Relaxed point defects in YSi (Cmcm)

Each is one defect in a periodic cell, named by the atoms that it adds and removes. Nearby atoms may have rearranged, and its site needn't be the most stable one. Unless it was free, the lattice is the bulk crystal's, which may come from another functional.

Nb in place of one Y atom (NbSi24Y23), relaxed in r2SCAN:
48
Lattice="0 10.5614 0 -6.4297 5.2807 -7.6802 0 -21.1228 15.3604" pbc="T T T"
Si -4.378 6.12 -4.854
Y -4.312 9.06 -4.802
Si -4.3 4.504 -2.893
Y -4.263 1.486 -2.844
Y -2.118 3.78 -0.958
Si -4.281 6.088 -0.962
Y -4.254 -1.468 -0.945
Si -2.052 0.84 -0.906
Si -2.083 -0.768 0.96
Nb 0 1.359 0.96
Y -4.254 1.484 0.96
Si 0 4.291 0.96
Si -4.266 4.489 0.96
Y -2.121 6.746 0.96
Si -2.052 0.84 2.826
Si -4.281 -4.473 2.882
Y -4.254 -1.468 2.865
Y 0 -1.488 2.88
Y -2.118 3.78 2.878
Si 0 6.029 2.891
Y -4.263 -9.075 4.764
Si -4.3 -6.057 4.813
Si 0 -6.059 4.83
Y -2.166 -3.795 4.836
Si -2.13 -0.776 4.788
Y 0 1.502 4.82
Y -4.312 -12.062 6.722
Si -2.148 -9.754 6.718
Y -2.176 -6.749 6.735
Si 0 -4.474 6.742
Y 0 -1.478 6.724
Si -4.378 -4.441 6.774
Si -2.164 -11.353 8.64
Y -4.309 -9.096 8.64
Y 0 -9.078 8.64
Si 0 -6.088 8.64
Si -4.347 -6.049 8.64
Y -2.176 -3.797 8.64
Y -2.176 -6.749 10.545
Si 0 -4.474 10.538
Y 0 -12.04 10.556
Si -2.148 -9.754 10.562
Y -2.166 -14.356 12.444
Si 0 -16.62 12.451
Si -2.13 -11.338 12.493
Y 0 -9.06 12.46
Si 0 -15.094 14.389
Y 0 -12.049 14.4

Nb in place of one Si atom (NbSi23Y24), relaxed in r2SCAN:
48
Lattice="0 10.5614 0 -6.4297 5.2807 -7.6802 0 -21.1228 15.3604" pbc="T T T"
Y -6.424 6.704 -6.718
Nb -6.425 9.798 -6.719
Y -6.424 3.782 -4.778
Si -4.282 6.03 -4.798
Y -4.291 9.084 -4.773
Si -6.425 11.362 -4.69
Si -4.282 4.493 -2.876
Y -6.424 6.795 -2.91
Si -6.425 -0.732 -2.826
Y -4.271 1.509 -2.812
Si -2.137 0.749 -0.958
Y -2.128 3.804 -0.983
Si -4.281 6.084 -0.976
Y -4.282 -1.491 -0.95
Si -6.424 0.82 -0.912
Y -6.424 3.815 -0.937
Y -6.424 -3.783 0.962
Si -6.425 -0.79 0.962
Si -2.14 -0.814 0.962
Y -4.273 1.482 0.962
Si -4.274 4.498 0.962
Y -2.137 6.737 0.962
Si -6.424 0.82 2.836
Y -6.424 -6.747 2.861
Si -4.281 -4.478 2.9
Y -4.282 -1.492 2.874
Si -2.137 0.749 2.882
Y -2.129 3.804 2.907
Si -6.425 -11.294 4.75
Y -4.271 -9.053 4.736
Si -4.282 -6.069 4.8
Y -6.425 -3.766 4.834
Si -2.137 -0.788 4.804
Y -2.148 -3.772 4.868
Si -6.425 -9.761 6.613
Y -4.291 -12.038 6.696
Si -2.138 -9.759 6.705
Y -6.424 -6.78 6.702
Y -2.137 -6.772 6.73
Si -4.282 -4.532 6.722
Si -2.146 -11.344 8.642
Y -4.283 -9.107 8.642
Si -4.279 -6.095 8.642
Y -2.147 -3.799 8.642
Si -2.138 -9.759 10.58
Y -2.137 -6.772 10.554
Y -2.148 -14.333 12.416
Si -2.137 -11.349 12.48
